Relaxed structures: amorphous SiO2/HfO2 with an oxide layer of 75% W and 25% Ti

Each slab has the added oxide between SiO2 below and HfO2 above. Learned potentials melted, quenched and relaxed it. DFT then relaxed only its middle, for up to 12 steps.

A slab (Hf24O118Si24Ti2W6), relaxed in r2SCAN:
174
Lattice="10.5 0 0 0 10.5 0 0 0 31" pbc="T T F"
O 2.996 5.014 5.427
O 5.366 3.873 5.828
O 5.246 6.572 5.768
Si 4.455 5.193 6.13
O 0.257 4.085 6.392
O 7.318 8.254 6.363
Si 1.819 4.564 6.495
O 7.016 1.911 6.567
O 10.146 8.079 6.717
O 3.101 0.407 6.948
Si 5.887 7.631 6.853
O 2.465 3.141 7.016
Si 5.922 2.995 7.088
O 4.772 8.794 7.106
O 1.563 6.036 7.158
Si 8.675 8.676 7.2
O 8.685 10.321 7.249
O 2.119 8.527 7.534
Si 8.118 1.306 7.601
Si 0.922 7.451 7.597
Si 3.167 1.871 7.696
O 9.255 2.443 7.712
Si 3.418 9.474 7.681
O 4.739 2.2 7.844
Si 10.026 3.853 7.845
O 4.248 5.209 7.788
O 6.521 4.073 8.179
O 9.201 5.213 8.245
O 6.17 6.789 8.226
O 8.483 7.932 8.626
Si 5.619 5.339 8.698
O 7.323 1.287 9.015
O 0.644 3.569 8.999
Si 9.276 6.598 9.144
O 0.328 7.123 9.091
O 2.486 1.594 9.152
O 3.622 9.763 9.284
Si 2.748 0.314 10.14
O 9.784 1.732 10.103
Si 8.375 0.966 10.311
O 5.251 5.241 10.268
Si 10.391 3.183 10.386
O 8.69 6.436 10.641
O 1.332 10.14 10.556
O 9.137 10.045 10.729
O 9.066 3.976 10.881
O 3.624 0.637 11.462
O 0.991 3.239 11.53
O 7.6 1.454 11.618
Si 0.071 10.157 11.561
Si 8.493 5.241 11.715
Si 5.342 5.175 11.9
O 6.95 5.095 12.187
O 4.557 3.877 12.533
O 4.688 6.556 12.502
O 0.301 0.941 12.582
O 6.004 10.228 12.611
O 0.159 8.934 12.671
Si 4.429 0.079 12.758
Si 0.842 2.428 12.924
Si 7.327 0.601 12.966
O 9.416 5.481 13.02
O 3.768 9.121 13.153
O 8.53 10.08 13.349
O 2.301 2.566 13.516
Si 4.243 7.626 13.649
Si 3.863 2.92 13.684
O 4.463 1.386 13.753
O 10.242 3.126 13.885
O 7.271 1.642 14.159
Si 10.049 4.687 14.289
W 9.851 9.198 14.38
O 3.075 6.962 14.572
O 5.545 7.897 14.584
O 1.033 5.246 14.688
O 10.395 7.556 14.976
O 3.936 3.694 15.099
O 6.47 3.884 15.127
O 8.414 8.877 15.507
O 0.387 10.208 15.451
O 9.077 4.856 15.56
O 7.325 6.645 15.836
W 1.889 6.373 15.951
O 6.199 10.244 15.954
Hf 6.92 1.677 16.057
W 6.282 8.485 16.196
W 7.274 4.784 16.367
O 2.347 2.095 16.65
O 1.835 8.031 16.686
Hf 9.214 7.321 16.799
O 8.511 0.864 16.927
O 5.078 2.127 16.878
W 3.619 3.178 16.941
O 2.912 5.228 16.858
O 0.381 6.037 17.105
O 4.879 8.355 17.227
O 7.721 3.209 17.283
Hf 1.044 9.843 17.437
O 0.032 3.053 17.587
O 5.953 5.244 17.579
O 7.421 8.191 17.707
O 2.887 10.114 17.787
O 8.55 5.781 17.994
O 10.012 8.637 18.133
Ti 10.258 4.609 18.348
Hf 9.135 1.873 18.485
O 3.63 3.244 18.807
Hf 6.853 6.518 18.987
O 0.124 0.451 19.21
Hf 4.156 9.484 19.182
O 8.936 3.702 19.485
O 5.151 0.735 19.617
O 0.991 4.698 19.592
O 2.901 7.924 19.642
O 5.57 7.927 19.625
O 7.916 0.745 19.726
Hf 8.851 9.467 20.035
O 2.77 0.296 20.203
Ti 3.615 1.978 20.24
O 8.098 7.649 20.211
O 6.803 5.639 20.791
O 1.99 2.444 21.126
Hf 1.097 0.504 21.311
Hf 6.38 0.941 21.26
Hf 8.216 4.232 21.291
W 2.855 7.617 21.421
Hf 0.97 4.242 21.511
Hf 6.295 7.788 21.53
O 7.162 9.585 21.486
O 7.166 2.633 21.556
O 1.82 6.191 21.627
O 9.909 9.822 21.624
O 4.622 2.191 21.699
O 1.803 9.106 21.748
O 4.526 9.104 21.664
O 10.023 2.721 21.785
O 9.775 5.477 21.764
O 4.436 6.527 21.752
O 3.036 0.74 23.408
O 8.287 0.74 23.397
O 3.037 4.218 23.406
O 8.288 4.217 23.398
O 3.05 7.728 23.403
O 8.301 7.729 23.393
O 0.317 0.731 23.604
O 5.565 0.73 23.603
O 0.318 4.224 23.604
O 5.566 4.224 23.602
O 0.328 7.727 23.594
O 5.576 7.728 23.591
Hf 4.449 2.478 23.894
Hf 9.701 2.476 23.887
Hf 4.461 5.976 23.885
Hf 9.713 5.975 23.88
Hf 4.461 9.478 23.887
Hf 9.713 9.477 23.879
Hf 1.791 0.728 24.994
Hf 7.044 0.729 24.986
Hf 1.792 4.223 24.993
Hf 7.044 4.223 24.986
Hf 1.799 7.726 24.987
Hf 7.05 7.727 24.979
O 8.345 5.976 25.349
O 8.346 9.48 25.348
O 0.643 2.476 25.417
O 3.087 2.479 25.375
O 5.896 2.478 25.415
O 8.338 2.478 25.366
O 0.654 5.98 25.411
O 3.095 5.976 25.357
O 5.905 5.981 25.407
O 0.653 9.474 25.41
O 3.095 9.479 25.359
O 5.907 9.475 25.409

A slab (Hf24O118Si24Ti2W6), relaxed in r2SCAN:
174
Lattice="10.5 0 0 0 10.5 0 0 0 30" pbc="T T F"
O 10.183 8.895 5.027
O 0.717 1.18 5.25
O 9.416 6.224 5.298
O 10.373 3.712 5.376
O 7.665 4.291 5.647
O 4.187 0.811 5.745
Si 0.645 10.102 5.722
O 5.076 3.48 5.79
Si 9.2 7.764 5.793
O 7.568 8.087 5.846
O 2.51 2.918 5.927
O 2.205 9.547 5.878
Si 9.216 4.729 5.952
Si 0.905 2.618 6.053
O 4.89 8.663 6.2
Si 3.995 2.358 6.319
Si 6.223 4.49 6.395
O 5.842 6.102 6.357
Si 3.746 9.859 6.418
Si 6.169 7.696 6.655
O 10.27 10.38 7.055
O 9.73 7.758 7.328
O 9.373 4.705 7.582
O 0.59 2.769 7.673
O 4.166 2.169 7.939
O 6.368 3.982 7.923
O 3.679 10.112 8.038
Si 9.988 9.17 8.069
O 6.127 0.39 8.22
O 6.428 7.874 8.279
Si 10.389 3.931 8.594
Si 4.596 0.791 8.701
O 0.977 9.071 8.689
O 8.571 9.499 8.746
O 1.131 4.87 9.03
Si 7.405 0.069 9.16
O 8.215 1.438 9.319
Si 6.05 4.347 9.476
Si 7.213 7.056 9.483
O 8.679 6.318 9.612
O 6.127 5.926 9.766
O 9.718 3.384 9.936
O 4.588 4.034 10.075
O 2.005 7.061 10.126
Si 1.166 8.44 10.179
O 4.456 1.055 10.29
Si 8.398 2.61 10.4
O 7.109 3.569 10.402
Si 1.453 5.564 10.445
O 6.649 10.117 10.526
O 7.569 7.928 10.82
O 10.194 8.154 10.836
Si 9.381 6.737 11.073
O 1.905 9.542 11.085
O 0.093 5.676 11.289
O 2.451 4.729 11.371
Si 3.972 4.275 11.559
Si 7.053 9.142 11.755
Si 4.556 1.337 11.904
O 8.554 2.007 11.874
O 4.011 2.821 12.271
O 3.682 7.987 12.267
O 4.726 5.481 12.413
Si 2.808 9.328 12.395
O 6.053 1.28 12.531
O 8.636 6.494 12.52
O 3.642 0.182 12.601
O 6.012 8.358 12.691
O 8.004 10.054 12.681
Si 7.643 1.143 12.896
W 4.887 7.059 13.482
O 1.79 8.891 13.665
O 3.065 6.338 14.282
O 6.369 6.393 14.259
Ti 8.419 6.413 14.304
O 8.013 1.648 14.362
O 0.125 6.597 14.498
O 8.428 4.401 14.638
W 1.671 7.393 14.746
O 8.403 8.177 14.682
O 4.514 8.29 14.91
O 4.355 0.552 15.111
O 3.059 2.956 15.556
O 6.17 2.954 15.674
W 7.974 3.054 15.718
O 0.341 2.771 15.882
O 6.712 9.418 16.093
W 4.927 9.744 16.137
Si 1.761 3.482 16.332
O 1.792 8.019 16.37
Ti 4.583 2.311 16.456
O 8.28 6.444 16.452
W 8.249 8.2 16.616
O 8.906 1.57 16.724
O 1.553 5.001 16.824
O 9.86 8.735 17.018
O 0.979 0.222 17.35
O 8.101 3.95 17.256
O 5.128 0.716 17.423
O 3.939 9.028 17.509
W 0.036 1.717 17.555
O 4.462 3.46 17.76
O 1.711 2.761 17.852
O 7.556 8.427 18.323
Hf 1.409 8.771 18.374
O 10.014 3.16 18.828
O 1.667 6.893 18.845
Hf 1.258 4.787 18.879
O 9.791 0.781 19.15
O 3.172 0.914 19.199
O 6.62 5.66 19.247
O 9.906 5.67 19.233
O 6.652 3.051 19.257
Hf 8.278 4.341 19.39
Hf 4.564 10.038 19.365
O 6.6 0.172 19.508
Hf 5.035 4.356 19.47
O 3.184 5.169 19.468
O 10.312 8.678 19.656
Hf 8.449 9.763 19.683
O 2.699 8.903 19.913
O 5.031 8.143 20.165
O 1.38 3.25 20.522
Hf 3.086 6.97 20.559
Hf 6.572 1.768 20.786
Hf 2.913 1.91 20.828
Hf 10.183 2.009 20.798
Hf 6.54 7.017 20.775
Hf 9.946 6.999 20.764
O 4.712 3.004 20.876
O 8.432 3.066 20.959
O 8.169 8.264 20.964
O 4.761 0.493 21.249
O 8.309 5.743 21.213
O 4.849 5.822 21.239
O 8.381 0.551 21.287
O 1.248 0.745 21.313
O 1.279 6.143 21.251
O 3.047 1.759 22.903
O 6.546 1.757 22.904
O 10.053 1.761 22.905
O 3.045 7.009 22.901
O 6.55 7.006 22.899
O 10.057 7.011 22.902
O 3.043 4.481 23.1
O 6.546 4.479 23.096
O 10.047 4.482 23.096
O 3.048 9.732 23.103
O 6.547 9.729 23.097
O 10.049 9.732 23.102
Hf 1.298 0.347 23.389
Hf 4.796 0.345 23.388
Hf 8.296 0.344 23.389
Hf 1.296 5.599 23.386
Hf 4.794 5.594 23.382
Hf 8.295 5.594 23.384
Hf 3.043 3.009 24.488
Hf 6.543 3.008 24.488
Hf 10.046 3.011 24.489
Hf 3.047 8.258 24.488
Hf 6.547 8.255 24.486
Hf 10.05 8.26 24.49
O 1.296 1.717 24.861
O 4.795 1.712 24.861
O 8.292 1.712 24.86
O 1.292 4.159 24.915
O 4.795 4.154 24.91
O 8.295 4.155 24.911
O 1.297 6.965 24.862
O 4.798 6.96 24.855
O 8.297 6.962 24.855
O 1.299 9.408 24.918
O 4.799 9.402 24.913
O 8.295 9.404 24.914

A slab (Hf24O118Si24Ti2W6), relaxed in r2SCAN:
174
Lattice="10.5 0 0 0 10.5 0 0 0 30" pbc="T T F"
O 1.71 0.561 5.074
O 2.025 3.406 5.202
O 8.828 3.955 5.513
O 2.77 6.049 5.464
O 9.518 6.581 5.454
O 10.242 9.147 5.548
O 4.935 7.755 5.577
O 2.35 8.626 5.582
Si 1.447 2 5.795
O 10.325 1.927 5.918
Si 1.227 9.735 5.917
O 7.623 1.511 6.023
Si 3.375 7.465 6.032
O 7.717 8.217 6.129
Si 2.111 4.739 6.178
Si 9.323 7.994 6.236
Si 8.882 2.516 6.29
Si 9.522 5.212 6.297
Si 6.15 8.318 6.548
O 5.924 9.937 6.641
O 0.576 4.932 6.676
Si 6.875 0.625 7.189
O 2.175 1.933 7.252
O 3.033 4.495 7.473
O 1.116 10.161 7.507
O 8.635 5.38 7.664
O 3.365 7.484 7.658
O 9.944 7.774 7.742
O 8.842 2.826 7.888
O 5.944 7.46 7.928
O 8.086 10.448 8.034
O 5.98 1.523 8.181
Si 1.67 0.915 8.405
Si 8.258 4.146 8.639
Si 4.543 7.228 8.747
O 6.67 3.954 8.863
O 0.206 1.319 9.037
Si 3.44 4.481 9.023
Si 9.299 0.414 9.184
O 2.813 0.264 9.332
Si 5.794 2.661 9.291
O 4.269 3.138 9.311
Si 9.917 7.925 9.342
O 4.37 5.777 9.41
O 9.877 9.502 9.684
O 4.278 8.453 9.82
O 0.749 7.232 10.004
O 8.894 4.342 10.103
O 2.233 4.459 10.102
O 8.658 7.32 10.191
O 8.533 1.178 10.371
Si 3.317 9.635 10.412
O 6.162 2.095 10.754
O 2.068 9.025 11.23
O 6.589 5.052 11.283
O 4.092 0.038 11.513
Si 7.535 1.681 11.528
O 2.575 2.273 11.504
Si 8.122 4.543 11.527
Si 1.154 7.733 11.524
Si 2.303 3.861 11.61
Si 8.797 7.361 11.83
O 8.1 3.058 12.219
O 10.217 8.053 12.222
O 8.766 5.803 12.325
Si 3.445 1.223 12.399
O 1.062 4.37 12.498
O 3.642 4.425 12.46
Ti 5.276 5.441 12.46
O 1.938 6.74 12.533
O 7.641 8.299 12.45
O 7.289 0.48 12.568
O 4.928 7.139 12.88
O 4.613 1.898 13.283
Si 7.23 9.573 13.365
O 2.353 0.747 13.527
O 5.744 4.657 13.95
W 1.556 5.541 14.01
O 5.805 9.301 14.066
O 3.074 8.994 14.254
Hf 4.203 3.459 14.43
O 0.018 6.093 14.408
Ti 4.545 7.989 14.445
O 2.193 3.742 14.594
O 8.312 9.692 14.594
O 3.116 6.418 14.796
W 2.891 0.12 15.233
O 3.368 1.92 15.755
O 1.614 5.312 16.245
O 4.136 4.483 16.255
O 4.754 7.257 16.306
O 7.089 8.115 16.308
O 4.199 9.996 16.306
O 1.587 10.328 16.36
W 8.242 9.533 16.451
O 8.308 0.846 16.66
Hf 2.135 3.341 16.75
W 3.321 6.074 16.882
O 9.448 6.294 16.918
O 9.839 8.913 16.867
O 0.404 2.615 17.033
O 8.252 3.834 17.061
O 2.254 7.588 17.305
Hf 9.29 1.997 18.011
O 5.452 2.698 17.991
Hf 5.933 7.85 18.013
W 8.778 5.161 18.079
Hf 2.927 9.758 18.106
Hf 0.266 7.619 18.201
O 7.289 9.557 18.19
O 2.644 4.641 18.291
O 7.324 6.223 18.581
O 4.361 6.317 18.562
O 2.896 1.142 18.696
O 4.637 9.153 18.762
O 10.486 5.75 19.009
O 10.178 0.676 19.086
O 1.466 8.973 19.223
O 7.483 1.52 19.316
O 9.403 3.647 19.276
W 5.982 2.609 19.604
O 9.596 8.269 19.604
O 6.802 4.147 19.949
Hf 3.403 5.115 20.146
O 6.538 8.098 20.135
Hf 6.91 10.118 20.126
O 4.312 3.298 20.38
O 1.629 3.266 20.492
Hf 10.454 9.857 20.479
O 5.327 0.906 20.624
Hf 2.888 1.782 20.572
Hf 0.076 4.578 20.697
Hf 6.923 6.239 20.707
O 1.71 5.752 21.045
O 5.053 5.769 21.129
O 8.57 10.382 21.14
O 1.66 0.339 21.171
O 8.767 5.578 21.155
O 3.397 1.865 22.77
O 6.897 1.872 22.775
O 10.391 1.868 22.764
O 3.406 7.113 22.765
O 6.912 7.12 22.769
O 10.396 7.114 22.76
O 3.402 4.586 22.966
O 6.901 4.592 22.972
O 10.401 4.586 22.961
O 3.404 9.838 22.957
O 6.902 9.841 22.964
O 10.399 9.841 22.954
Hf 1.65 0.453 23.243
Hf 8.65 0.46 23.249
Hf 1.651 5.699 23.247
Hf 5.152 0.456 23.255
Hf 5.152 5.704 23.254
Hf 8.654 5.707 23.251
Hf 3.403 8.367 24.348
Hf 10.402 8.368 24.344
Hf 3.398 3.115 24.357
Hf 6.899 3.122 24.361
Hf 10.397 3.116 24.353
Hf 6.907 8.369 24.354
O 1.642 1.819 24.718
O 5.145 1.822 24.731
O 8.65 1.826 24.727
O 1.651 7.071 24.713
O 5.157 7.072 24.724
O 8.662 7.076 24.726
O 1.649 4.262 24.781
O 5.146 4.265 24.786
O 8.651 4.27 24.782
O 1.653 9.513 24.768
O 5.152 9.513 24.778
O 8.655 9.519 24.775

A slab (Hf24O118Si24Ti2W6), relaxed in r2SCAN:
174
Lattice="10.5 0 0 0 10.5 0 0 0 31" pbc="T T F"
O 8.546 9.016 5.483
O 9.991 1.163 5.68
O 8.214 6.169 5.713
O 1.482 3.083 6.109
O 9.409 3.753 6.126
Si 7.879 7.685 6.247
Si 9.007 10.452 6.235
O 6.736 4.058 6.309
O 2.165 5.665 6.392
O 6.249 7.796 6.402
O 7.59 0.715 6.452
Si 10.462 2.546 6.47
Si 8.198 4.75 6.556
O 4.088 3.887 6.729
O 3.49 7.952 6.696
Si 2.477 4.132 6.877
O 5.176 10.099 6.918
Si 4.969 8.501 7.14
Si 2.273 7.023 7.29
O 0.841 7.789 7.34
Si 5.566 3.624 7.358
Si 6.334 0.602 7.47
O 9.816 9.944 7.56
O 5.664 2.043 7.67
O 8.616 7.689 7.685
O 10.492 2.224 8.052
Si 10.016 8.405 8.061
O 8.33 4.993 8.173
O 2.137 4.033 8.462
O 4.992 8.235 8.729
O 6.987 0.029 8.835
O 5.89 4.426 8.757
O 2.608 6.528 8.815
Si 7.31 4.896 9.437
Si 10.489 1.666 9.538
Si 1.997 5.197 9.57
O 10.136 8.182 9.629
O 0.983 0.43 9.743
O 8.995 1.255 9.881
O 0.427 5.364 10.021
Si 4.241 8.846 10.095
O 2.613 9.043 10.137
Si 7.744 0.355 10.222
O 8.465 4.093 10.382
O 7.006 6.141 10.427
O 4.75 10.371 10.478
O 0.36 2.846 10.564
Si 10.054 4.224 10.806
O 2.82 4.714 10.848
O 4.664 2.746 10.943
Si 1.568 10.002 10.93
O 8.25 9.503 10.952
Si 9.541 8.532 11.083
O 6.806 1.226 11.191
O 4.463 7.665 11.169
Si 5.2 1.224 11.336
O 0.357 9.231 11.742
Si 3.835 3.904 11.814
O 8.973 7.229 11.875
O 2.246 0.469 12.036
Si 7.563 6.414 11.952
O 10.132 4.467 12.424
O 4.696 5.209 12.386
Si 4.85 6.829 12.482
O 6.412 7.219 12.742
O 7.676 5.042 12.81
O 4.826 1.046 12.885
O 3.116 3.058 12.985
O 8.633 2.479 13.288
Ti 3.083 1.221 13.43
Si 8.869 4.106 13.36
O 4.007 7.452 13.732
O 7.207 10.383 14.1
O 3.448 10.066 14.401
W 8.109 1.267 14.682
Si 4.013 8.665 14.793
O 9.865 0.725 14.913
O 1.828 1.622 14.945
O 8.967 4.481 14.969
O 7.083 2.701 15.237
O 1.732 5.189 15.438
O 0.664 7.838 15.744
O 5.459 8.615 15.654
O 3.129 8.123 16.102
O 6.019 4.867 16.175
W 0.673 1.248 16.258
W 7.673 4.247 16.347
Ti 7.08 9.488 16.281
W 1.807 6.558 16.439
O 8.449 8.395 16.393
O 7.803 0.626 16.486
O 10.337 2.643 16.78
O 4.485 2.867 17.007
O 0.219 10.179 17.218
O 4.394 10.453 17.21
O 8.235 5.678 17.414
Hf 10.131 8.294 17.412
O 2.176 1.493 17.543
O 3.408 6.269 17.52
Hf 4.594 8.163 17.623
O 7.682 3.071 17.683
O 0.646 6.431 17.818
Hf 4.74 4.771 17.895
W 3.94 1.455 17.973
O 5.773 6.644 18.117
O 6.477 9.221 18.082
O 5.476 1.739 19.18
O 3.373 4.059 19.168
Hf 7.445 6.116 19.257
O 8.871 7.933 19.337
O 0.969 8.582 19.321
O 6.121 4.525 19.367
O 3.606 8.56 19.39
O 3.318 0.69 19.714
O 8.268 0.816 19.741
Hf 7.322 2.781 19.778
O 8.58 4.451 19.753
O 0.836 0.743 19.854
Hf 7.329 9.437 19.935
W 1.969 9.841 20.191
O 6.427 7.545 20.462
O 0.971 3.471 20.745
Hf 2.665 4.43 20.901
O 0.788 6.118 21.015
O 5.76 9.925 21.033
Hf 9.786 0.828 21.134
Hf 10.153 7.752 21.096
Hf 4.601 7.984 21.144
Hf 4.833 1.304 21.169
Hf 9.927 4.541 21.204
O 6.318 2.492 21.443
O 3.551 6.284 21.525
O 8.95 2.632 21.553
O 8.747 6.335 21.583
O 0.786 9.557 21.616
O 3.254 9.587 21.639
O 8.726 9.571 21.554
O 3.427 2.724 21.673
O 4.665 0.945 23.271
O 9.917 0.947 23.279
O 4.664 4.448 23.272
O 9.914 4.45 23.279
O 4.666 7.947 23.271
O 9.917 7.946 23.278
O 2.138 0.952 23.47
O 7.39 0.954 23.47
O 2.136 4.451 23.468
O 7.389 4.453 23.471
O 2.139 7.951 23.469
O 7.39 7.953 23.472
Hf 3.252 2.702 23.755
Hf 8.504 2.703 23.762
Hf 3.253 6.201 23.756
Hf 8.504 6.202 23.764
Hf 3.254 9.701 23.756
Hf 8.505 9.702 23.763
Hf 0.669 0.951 24.863
Hf 5.917 0.95 24.856
Hf 0.669 4.451 24.861
Hf 5.917 4.451 24.856
Hf 0.669 7.95 24.861
Hf 5.917 7.951 24.857
O 4.622 2.7 25.226
O 9.874 2.703 25.235
O 4.624 6.203 25.227
O 9.874 6.203 25.238
O 4.624 9.699 25.229
O 9.876 9.698 25.236
O 1.815 2.702 25.283
O 7.063 2.702 25.284
O 1.817 6.2 25.282
O 7.064 6.201 25.284
O 1.816 9.702 25.282
O 7.064 9.704 25.283

A slab (Hf24O118Si24Ti2W6), relaxed in r2SCAN:
174
Lattice="10.5 0 0 0 10.5 0 0 0 30" pbc="T T F"
O 1.194 2.421 5.017
O 9.444 0.815 5.377
O 3.773 2.955 5.442
O 1.853 4.984 5.4
O 1.628 7.661 5.495
Si 2.246 3.444 5.735
O 3.962 6.274 5.721
O 5.391 8.342 5.651
O 7.312 9.922 5.676
O 5.031 0.62 5.791
Si 0.433 1.247 5.839
O 1.341 10.381 5.796
O 9.752 8.802 5.966
Si 2.404 6.354 6.09
O 6.418 5.698 6.222
Si 0.856 8.887 6.234
Si 8.786 10.09 6.229
Si 4.861 2.137 6.349
Si 5.823 9.786 6.265
O 6.269 3.005 6.362
Si 5.295 6.881 6.365
Si 6.443 4.4 7.214
O 0.125 1.775 7.343
O 2.088 3.343 7.334
O 2.34 6.485 7.719
O 1.108 8.76 7.831
O 8.699 10.322 7.844
O 4.353 1.982 7.901
O 5.719 9.681 7.893
O 5.27 7.155 7.967
O 5.158 4.375 8.21
O 7.704 4.504 8.245
Si 0.986 2.712 8.322
Si 1.553 7.498 8.733
Si 5.941 8.342 8.822
Si 4.959 2.959 8.988
O 0.121 3.906 8.97
O 7.554 8.288 9.067
Si 8.382 9.685 9.308
O 0.442 6.518 9.423
O 1.614 1.829 9.505
O 6.446 2.567 9.49
Si 7.333 3.918 9.742
O 2.402 8.159 9.941
Si 0.619 5.04 10.075
O 9.783 9.421 10.083
O 3.987 2.976 10.219
O 5.197 8.409 10.223
O 7.491 0.044 10.419
O 6.334 5.033 10.44
O 2.193 4.854 10.542
O 8.463 3.552 10.786
Si 1.739 1.386 11.043
O 2.723 0.094 11.13
Si 3.194 3.826 11.305
Si 2.414 8.995 11.325
O 10.332 4.979 11.494
O 0.293 0.896 11.582
Si 10.198 9.878 11.596
Si 5.174 8.224 11.821
O 2.268 2.641 11.97
Si 5.84 5.222 11.964
O 0.938 8.912 12.037
Si 7.367 10.36 12.049
O 4.368 4.503 12.225
O 3.621 8.431 12.239
O 5.62 6.766 12.301
O 6.201 9.303 12.438
O 8.862 9.884 12.513
W 8.969 4.233 12.589
O 7.147 4.696 12.809
O 6.916 1.171 12.923
O 9.358 2.654 13.372
O 4.46 1.476 13.854
O 9.58 5.131 13.943
O 7.974 7.41 13.981
Si 6.084 1.553 14.261
O 1.444 1.81 14.57
O 2.903 9.629 14.56
O 6.372 3.129 14.654
W 2.961 0.905 14.787
Hf 10.219 3.039 15.253
O 6.401 0.749 15.617
W 7.954 7.891 15.622
O 0.926 4.478 15.771
O 8.935 9.381 15.823
O 1.397 7.108 15.965
O 8.592 3.866 16.178
O 6.237 8.098 16.187
Ti 2.299 8.65 16.167
O 3.501 1.153 16.395
W 6.705 3.719 16.402
O 1.175 9.925 16.524
O 6.341 5.394 16.601
O 3.736 6.265 16.555
O 8.791 6.681 16.676
O 10.021 1.777 16.814
W 2.105 5.499 16.825
O 5.22 2.916 17.087
O 2.838 3.88 17.274
Ti 6.564 0.92 17.532
O 3.592 8.757 17.486
Hf 9.931 10.217 17.539
Hf 5.215 7.169 17.802
O 7.443 2.583 17.864
O 7.845 10.394 18.026
Hf 3.524 2.333 18.284
O 1.474 5.862 18.427
O 10.286 8.319 18.436
Hf 9.469 3.164 18.501
O 2.548 0.597 18.685
Hf 8.969 6.902 18.711
O 7.083 7.496 18.709
O 5.192 0.822 18.781
O 5.183 5.609 18.969
O 0.859 2.902 19.055
O 9.548 5.054 19.18
O 10.261 0.132 19.415
W 3.449 9.677 19.418
O 5.003 8.544 19.457
O 2.153 8.594 19.836
O 4.09 2.887 20.047
O 8.982 2.353 20.166
Hf 1.202 5.026 20.414
O 8.752 8.055 20.509
O 3.07 5.307 20.641
Hf 6.759 8.373 20.621
Hf 0.193 8.716 20.672
Hf 0.204 1.643 20.806
Hf 4.981 4.936 20.811
O 3.836 0.029 20.932
Hf 5.392 1.496 20.943
O 0.756 6.816 21.181
O 6.215 3.288 21.33
O 6.208 6.639 21.339
O 6.544 10.331 21.262
O 1.171 3.301 21.439
O 1.009 10.362 21.454
O 5.059 1.547 23.003
O 10.309 1.549 23.002
O 5.058 5.05 23.002
O 10.308 5.05 23
O 5.058 8.548 23.001
O 10.308 8.551 23
O 2.337 1.541 23.198
O 7.586 1.543 23.199
O 2.337 5.04 23.197
O 7.587 5.041 23.2
O 2.336 8.541 23.197
O 7.586 8.541 23.197
Hf 1.224 3.291 23.486
Hf 6.474 3.293 23.487
Hf 1.224 6.792 23.484
Hf 6.474 6.792 23.486
Hf 1.223 10.292 23.486
Hf 6.473 10.291 23.485
Hf 3.809 1.541 24.588
Hf 9.06 1.542 24.587
Hf 3.809 5.041 24.587
Hf 9.06 5.042 24.586
Hf 3.81 8.54 24.586
Hf 9.06 8.541 24.586
O 2.663 3.29 25.012
O 5.104 3.296 24.959
O 7.914 3.291 25.014
O 10.355 3.297 24.956
O 2.664 6.79 25.01
O 5.105 6.796 24.959
O 7.915 6.791 25.011
O 10.355 6.797 24.957
O 2.664 10.29 25.012
O 5.105 10.293 24.958
O 7.914 10.292 25.01
O 10.355 10.296 24.959
